Relaxed structures: P4/nmm ZrSiSe(001) on Pnma Ir3Si4(100)

5 cells of ZrSiSe(001) on 3 of Ir3Si4(100), with [100] along [010]; the film is strained by +2.3% and −3.8% in the plane and +1.0% along its normal. The learned potential PET-MAD placed the film on the substrate, for up to three pairs of terminations. DFT then relaxed up to 6 Å on each side of the interface, with the rest of the substrate held and the rest of the film rigid, and the same atoms of each slab alone.

The interface (36 Ir, 20 Se, 68 Si and 20 Zr atoms), relaxed in r2SCAN+rVV10:
144
Lattice="3.691 0 0 0 17.3704 0 0 0 48" pbc="T T F"
Si 2.769 2.576 6.54
Si 2.769 8.366 6.54
Si 2.769 14.156 6.54
Ir 0.922 1.188 6.879
Ir 0.922 6.978 6.879
Ir 0.922 12.768 6.879
Ir 2.767 4.546 7.935
Ir 2.767 10.336 7.935
Ir 2.767 16.126 7.935
Si 0.922 3.057 8.274
Si 0.922 8.847 8.274
Si 0.922 14.637 8.274
Si 0.924 0.388 9.043
Si 0.924 6.178 9.043
Si 0.924 11.968 9.043
Si 2.769 3.535 10.042
Si 2.769 9.325 10.042
Si 2.769 15.115 10.042
Ir 0.922 2.257 10.627
Ir 0.922 8.047 10.627
Ir 0.922 13.837 10.627
Ir 2.766 0.009 10.665
Ir 2.766 5.8 10.665
Ir 2.766 11.59 10.665
Si 0.923 4.536 11.671
Si 0.923 10.326 11.671
Si 0.923 16.116 11.671
Si 2.768 1.641 12.424
Si 2.768 7.431 12.424
Si 2.768 13.221 12.424
Ir 0.923 2.893 13.44
Ir 0.923 8.683 13.44
Ir 0.923 14.473 13.44
Ir 2.768 5.17 13.481
Ir 2.768 10.96 13.481
Ir 2.768 16.75 13.481
Si 0.923 0.646 14.053
Si 0.923 6.436 14.053
Si 0.923 12.226 14.053
Si 2.768 3.342 15.051
Si 2.768 9.132 15.051
Si 2.768 14.922 15.051
Si 2.768 0.152 15.825
Si 2.768 5.942 15.825
Si 2.768 11.732 15.825
Ir 0.923 1.764 16.17
Ir 0.923 7.555 16.17
Ir 0.923 13.345 16.17
Ir 2.768 4.026 17.354
Ir 2.768 9.816 17.354
Ir 2.768 15.606 17.354
Si 0.923 5.638 17.699
Si 0.923 11.428 17.699
Si 0.923 17.218 17.699
Si 0.923 2.448 18.473
Si 0.923 8.238 18.473
Si 0.923 14.028 18.473
Si 2.768 5.144 19.499
Si 2.768 10.914 19.506
Si 2.767 16.724 19.486
Ir 0.922 0.612 20.032
Ir 2.768 2.877 20.045
Ir 0.922 6.406 20.032
Ir 0.922 12.182 20.017
Ir 2.768 14.455 19.998
Ir 2.768 8.67 20.105
Si 0.921 4.141 21.11
Si 0.921 15.714 21.084
Si 0.921 9.913 21.164
Si 2.764 1.273 21.904
Si 2.765 12.902 21.861
Si 2.765 7.13 21.985
Ir 2.763 15.126 22.729
Ir 2.763 3.551 22.808
Ir 0.92 11.664 22.833
Ir 0.918 0.036 22.868
Ir 0.919 5.836 22.867
Ir 2.763 9.368 22.953
Si 0.918 2.303 23.505
Si 0.918 13.952 23.598
Si 0.918 8.093 23.715
Si 2.766 11.35 24.321
Si 2.764 5.34 24.366
Si 2.762 16.715 24.402
Se 0.911 14.35 26.177
Se 0.911 7.509 26.299
Se 0.911 3.961 26.402
Se 0.911 0.625 26.498
Se 0.909 10.861 26.499
Zr 2.756 5.718 27.375
Zr 2.756 12.641 27.399
Zr 2.756 16.178 27.358
Zr 2.756 9.171 27.515
Zr 2.756 2.274 27.556
Si 2.755 0.501 29.634
Si 0.91 2.258 29.636
Si 2.755 4.008 29.645
Si 0.91 5.73 29.576
Si 2.755 7.439 29.629
Si 0.909 9.183 29.622
Si 2.755 10.938 29.631
Si 0.909 12.679 29.578
Si 2.755 14.415 29.578
Si 0.91 16.136 29.555
Zr 0.909 0.512 31.781
Zr 0.909 3.987 31.781
Zr 0.909 7.461 31.781
Zr 0.909 10.935 31.781
Zr 0.909 14.409 31.781
Se 2.755 2.25 32.83
Se 2.755 5.724 32.83
Se 2.755 9.198 32.83
Se 2.755 12.672 32.83
Se 2.755 16.146 32.83
Se 0.91 0.513 35.035
Se 0.91 3.987 35.035
Se 0.91 7.461 35.035
Se 0.91 10.935 35.035
Se 0.91 14.409 35.035
Zr 2.755 2.25 36.085
Zr 2.755 5.724 36.085
Zr 2.755 9.198 36.085
Zr 2.755 12.672 36.085
Zr 2.755 16.146 36.085
Si 0.907 2.251 38.227
Si 0.907 5.725 38.227
Si 0.907 9.199 38.227
Si 0.907 12.673 38.227
Si 0.907 16.148 38.227
Si 2.752 0.512 38.256
Si 2.752 3.987 38.256
Si 2.752 7.461 38.256
Si 2.752 10.935 38.256
Si 2.752 14.409 38.256
Zr 0.908 0.516 40.39
Zr 0.908 3.99 40.39
Zr 0.908 7.464 40.39
Zr 0.908 10.938 40.39
Zr 0.908 14.412 40.39
Se 2.753 2.254 41.533
Se 2.753 5.728 41.533
Se 2.753 9.202 41.533
Se 2.753 12.676 41.533
Se 2.753 16.15 41.533

The strained slab of P4/nmm ZrSiSe(001) alone (20 Se, 20 Si and 20 Zr atoms), relaxed in r2SCAN+rVV10:
60
Lattice="3.691 0 0 0 17.3704 0 0 0 28.8" pbc="T T F"
Se 0.901 0.485 6.793
Se 0.901 3.959 6.793
Se 0.901 7.433 6.793
Se 0.901 10.907 6.793
Se 0.901 14.381 6.793
Zr 2.747 2.222 7.924
Zr 2.747 5.696 7.924
Zr 2.747 9.17 7.924
Zr 2.747 12.644 7.923
Zr 2.747 16.118 7.924
Si 2.746 0.484 10.092
Si 0.901 2.221 10.073
Si 2.746 3.958 10.092
Si 0.901 5.695 10.074
Si 2.746 7.433 10.092
Si 0.901 9.169 10.074
Si 2.746 10.907 10.092
Si 0.901 12.643 10.073
Si 2.746 14.38 10.092
Si 0.901 16.117 10.074
Zr 0.901 0.483 12.251
Zr 0.901 3.957 12.251
Zr 0.901 7.431 12.251
Zr 0.901 10.905 12.251
Zr 0.901 14.38 12.251
Se 2.746 2.22 13.3
Se 2.746 5.694 13.3
Se 2.746 9.168 13.3
Se 2.746 12.643 13.3
Se 2.746 16.117 13.3
Se 0.901 0.484 15.505
Se 0.901 3.958 15.505
Se 0.901 7.432 15.505
Se 0.901 10.906 15.505
Se 0.901 14.38 15.505
Zr 2.747 2.221 16.554
Zr 2.747 5.695 16.554
Zr 2.747 9.169 16.554
Zr 2.747 12.643 16.554
Zr 2.747 16.117 16.554
Si 2.743 0.483 18.725
Si 0.899 2.222 18.697
Si 2.743 3.957 18.725
Si 0.899 5.696 18.697
Si 2.743 7.431 18.725
Si 0.899 9.17 18.697
Si 2.743 10.905 18.725
Si 0.899 12.644 18.697
Si 2.743 14.38 18.725
Si 0.899 16.118 18.697
Zr 0.9 0.487 20.86
Zr 0.9 3.961 20.86
Zr 0.9 7.435 20.86
Zr 0.9 10.909 20.86
Zr 0.9 14.383 20.86
Se 2.745 2.224 22.003
Se 2.745 5.699 22.003
Se 2.745 9.173 22.003
Se 2.745 12.647 22.003
Se 2.745 16.121 22.003

The interface (36 Ir, 20 Se, 68 Si and 20 Zr atoms), relaxed in r2SCAN+rVV10:
144
Lattice="3.691 0 0 0 17.3704 0 0 0 50.4" pbc="T T F"
Si 0.919 0.451 7.627
Si 0.919 6.241 7.627
Si 0.919 12.031 7.627
Si 2.765 3.456 8.536
Si 2.765 9.246 8.536
Si 2.765 15.036 8.536
Ir 2.764 5.743 9.11
Ir 2.764 11.533 9.11
Ir 2.764 17.323 9.11
Ir 0.918 2.203 9.187
Ir 0.918 7.993 9.187
Ir 0.918 13.783 9.187
Si 0.918 4.491 10.121
Si 0.918 10.281 10.121
Si 0.918 16.071 10.121
Si 2.765 1.642 10.905
Si 2.765 7.432 10.905
Si 2.765 13.222 10.905
Ir 0.918 2.914 11.967
Ir 2.766 5.169 11.96
Ir 0.918 8.704 11.967
Ir 2.766 10.959 11.96
Ir 0.918 14.494 11.967
Ir 2.766 16.749 11.96
Si 0.921 0.644 12.529
Si 0.921 6.434 12.529
Si 0.921 12.224 12.529
Si 2.768 3.342 13.537
Si 2.768 9.132 13.537
Si 2.768 14.922 13.537
Si 2.768 0.152 14.312
Si 2.768 5.942 14.312
Si 2.768 11.732 14.312
Ir 0.923 1.764 14.657
Ir 0.923 7.555 14.657
Ir 0.923 13.345 14.657
Ir 2.768 4.026 15.841
Ir 2.768 9.816 15.841
Ir 2.768 15.606 15.841
Si 0.923 5.638 16.186
Si 0.923 11.428 16.186
Si 0.923 17.218 16.186
Si 0.923 2.448 16.96
Si 0.923 8.238 16.96
Si 0.923 14.028 16.96
Si 2.768 5.144 17.958
Si 2.768 10.934 17.958
Si 2.768 16.724 17.958
Ir 0.923 0.62 18.53
Ir 0.923 6.41 18.53
Ir 0.923 12.2 18.53
Ir 2.768 2.897 18.571
Ir 2.768 8.687 18.571
Ir 2.768 14.477 18.571
Si 0.923 4.149 19.587
Si 0.923 9.939 19.587
Si 0.923 15.729 19.587
Si 2.769 1.26 20.356
Si 2.775 7.047 20.388
Si 2.774 12.836 20.351
Ir 0.926 0.001 21.33
Ir 0.931 11.579 21.342
Ir 2.768 3.53 21.385
Ir 0.927 5.794 21.394
Ir 2.783 9.316 21.402
Ir 2.773 15.106 21.372
Si 0.926 13.835 21.948
Si 0.922 2.256 21.953
Si 0.94 8.044 22.008
Si 2.788 11.194 22.969
Si 2.776 16.977 22.982
Si 2.777 5.356 23.066
Si 2.762 2.717 23.713
Si 2.765 14.324 23.687
Si 2.81 8.633 23.778
Ir 0.913 1.212 24.018
Ir 0.959 7.166 24.148
Ir 0.94 12.838 24.052
Ir 2.819 10.575 25.205
Ir 2.731 16.157 25.167
Ir 2.745 4.498 25.271
Si 0.883 14.765 25.385
Si 0.899 3.042 25.487
Si 0.981 9.148 25.507
Se 2.188 11.898 27.473
Se 2.062 1.537 27.608
Se 2.117 5.052 27.672
Se 2.018 8.412 27.72
Se 2.143 15.456 27.708
Zr 0.228 3.269 28.716
Zr 0.232 10.214 28.706
Zr 0.287 13.641 28.711
Zr 0.224 6.725 28.798
Zr 0.255 17.192 28.762
Si 2.112 13.671 30.846
Si 0.255 1.527 30.902
Si 2.088 3.255 30.864
Si 0.254 4.985 30.912
Si 2.088 6.73 30.89
Si 0.242 8.479 30.908
Si 2.094 10.207 30.853
Si 0.264 11.941 30.88
Si 0.266 15.409 30.886
Si 2.107 17.16 30.869
Zr 2.101 1.519 33.048
Zr 2.101 4.993 33.048
Zr 2.101 8.467 33.048
Zr 2.101 11.941 33.048
Zr 2.101 15.415 33.048
Se 0.256 3.256 34.097
Se 0.256 6.73 34.097
Se 0.256 10.204 34.097
Se 0.256 13.679 34.097
Se 0.256 17.153 34.097
Se 2.101 1.52 36.302
Se 2.101 4.994 36.302
Se 2.101 8.468 36.302
Se 2.101 11.942 36.302
Se 2.101 15.416 36.302
Zr 0.256 3.257 37.351
Zr 0.256 6.731 37.351
Zr 0.256 10.205 37.351
Zr 0.256 13.679 37.351
Zr 0.256 17.153 37.351
Si 0.252 1.519 39.522
Si 2.099 3.258 39.494
Si 0.252 4.993 39.522
Si 2.099 6.732 39.494
Si 0.252 8.467 39.522
Si 2.099 10.206 39.494
Si 0.252 11.941 39.522
Si 2.099 13.68 39.494
Si 0.252 15.415 39.522
Si 2.099 17.154 39.494
Zr 2.1 1.523 41.657
Zr 2.1 4.997 41.657
Zr 2.1 8.471 41.657
Zr 2.1 11.945 41.657
Zr 2.1 15.419 41.657
Se 0.254 3.26 42.799
Se 0.254 6.734 42.799
Se 0.254 10.209 42.799
Se 0.254 13.683 42.799
Se 0.254 17.157 42.799

The interface (36 Ir, 20 Se, 68 Si and 20 Zr atoms), relaxed in r2SCAN+rVV10:
144
Lattice="3.691 0 0 0 17.3704 0 0 0 48" pbc="T T F"
Si 2.763 1.752 6.527
Si 2.763 7.542 6.527
Si 2.763 13.332 6.527
Ir 2.76 5.164 7.411
Ir 2.76 10.954 7.411
Ir 2.76 16.744 7.411
Ir 0.917 2.943 7.458
Ir 0.917 8.733 7.458
Ir 0.917 14.523 7.458
Si 0.915 0.625 7.852
Si 0.915 6.415 7.852
Si 0.915 12.206 7.852
Si 2.765 3.32 8.983
Si 2.765 9.11 8.983
Si 2.765 14.9 8.983
Si 2.766 0.152 9.697
Si 2.766 5.943 9.697
Si 2.766 11.733 9.697
Ir 0.921 1.72 10.086
Ir 0.921 7.51 10.086
Ir 0.921 13.3 10.086
Ir 2.767 4.027 11.262
Ir 2.767 9.817 11.262
Ir 2.767 15.607 11.262
Si 0.923 5.638 11.607
Si 0.923 11.428 11.607
Si 0.923 17.218 11.607
Si 0.923 2.448 12.381
Si 0.923 8.238 12.381
Si 0.923 14.028 12.381
Si 2.768 5.144 13.379
Si 2.768 10.934 13.379
Si 2.768 16.724 13.379
Ir 0.923 0.62 13.951
Ir 2.768 2.897 13.992
Ir 0.923 6.41 13.951
Ir 2.768 8.687 13.992
Ir 0.923 12.2 13.951
Ir 2.768 14.477 13.992
Si 0.923 4.149 15.008
Si 0.923 9.939 15.008
Si 0.923 15.729 15.008
Si 2.768 1.254 15.761
Si 2.768 7.044 15.761
Si 2.768 12.834 15.761
Ir 0.923 0.002 16.777
Ir 2.768 3.515 16.818
Ir 0.923 5.792 16.777
Ir 2.768 9.306 16.818
Ir 0.923 11.582 16.777
Ir 2.768 15.096 16.818
Si 0.923 2.249 17.39
Si 0.923 8.039 17.39
Si 0.923 13.829 17.39
Si 2.768 5.343 18.388
Si 2.768 11.133 18.388
Si 2.768 16.924 18.388
Si 2.768 2.717 19.17
Si 2.768 8.528 19.152
Si 2.768 14.32 19.184
Ir 0.923 1.122 19.528
Ir 0.923 6.912 19.459
Ir 0.923 12.725 19.533
Ir 2.768 4.593 20.658
Ir 2.768 10.431 20.66
Ir 2.768 16.179 20.701
Si 0.923 8.871 21.002
Si 0.923 3.054 21.109
Si 0.923 14.648 21.113
Si 0.922 6.188 21.673
Si 0.922 0.535 21.845
Si 0.922 12.053 21.834
Si 2.768 9.299 22.847
Si 2.768 3.614 22.984
Si 2.768 15.148 22.985
Ir 2.768 5.938 23.164
Ir 0.923 8.058 23.233
Ir 2.768 0.108 23.33
Ir 2.768 11.568 23.369
Ir 0.922 2.424 23.538
Ir 0.922 13.889 23.471
Si 0.922 4.912 24.175
Si 0.922 10.321 24.2
Si 0.922 16.31 24.237
Se 0.92 2.215 26.241
Se 0.92 12.81 26.206
Se 0.92 9.212 26.362
Se 0.92 5.612 26.479
Se 0.92 16.118 26.569
Zr 2.766 11.004 27.412
Zr 2.766 0.54 27.464
Zr 2.766 3.911 27.538
Zr 2.766 7.439 27.5
Zr 2.766 14.376 27.538
Si 0.92 0.507 29.613
Si 0.92 3.958 29.627
Si 2.766 5.714 29.642
Si 0.92 7.452 29.595
Si 2.766 9.201 29.604
Si 0.92 10.938 29.573
Si 2.766 12.651 29.635
Si 0.92 14.392 29.628
Si 2.766 2.229 29.655
Si 2.766 16.141 29.653
Zr 0.92 2.238 31.786
Zr 0.92 5.712 31.786
Zr 0.92 9.186 31.786
Zr 0.92 12.66 31.786
Zr 0.92 16.134 31.786
Se 2.765 0.501 32.835
Se 2.765 3.975 32.835
Se 2.765 7.449 32.835
Se 2.765 10.923 32.835
Se 2.765 14.397 32.835
Se 0.92 2.238 35.04
Se 0.92 5.713 35.04
Se 0.92 9.187 35.04
Se 0.92 12.661 35.04
Se 0.92 16.135 35.04
Zr 2.766 0.501 36.09
Zr 2.766 3.975 36.09
Zr 2.766 7.449 36.09
Zr 2.766 10.924 36.09
Zr 2.766 14.398 36.09
Si 0.918 0.503 38.232
Si 0.918 3.977 38.232
Si 0.918 7.451 38.232
Si 0.918 10.925 38.232
Si 0.918 14.399 38.232
Si 2.762 2.238 38.26
Si 2.762 5.712 38.26
Si 2.762 9.186 38.26
Si 2.762 12.66 38.26
Si 2.762 16.134 38.26
Zr 0.919 2.242 40.395
Zr 0.919 5.716 40.395
Zr 0.919 9.19 40.395
Zr 0.919 12.664 40.395
Zr 0.919 16.138 40.395
Se 2.764 0.505 41.538
Se 2.764 3.979 41.538
Se 2.764 7.453 41.538
Se 2.764 10.927 41.538
Se 2.764 14.401 41.538
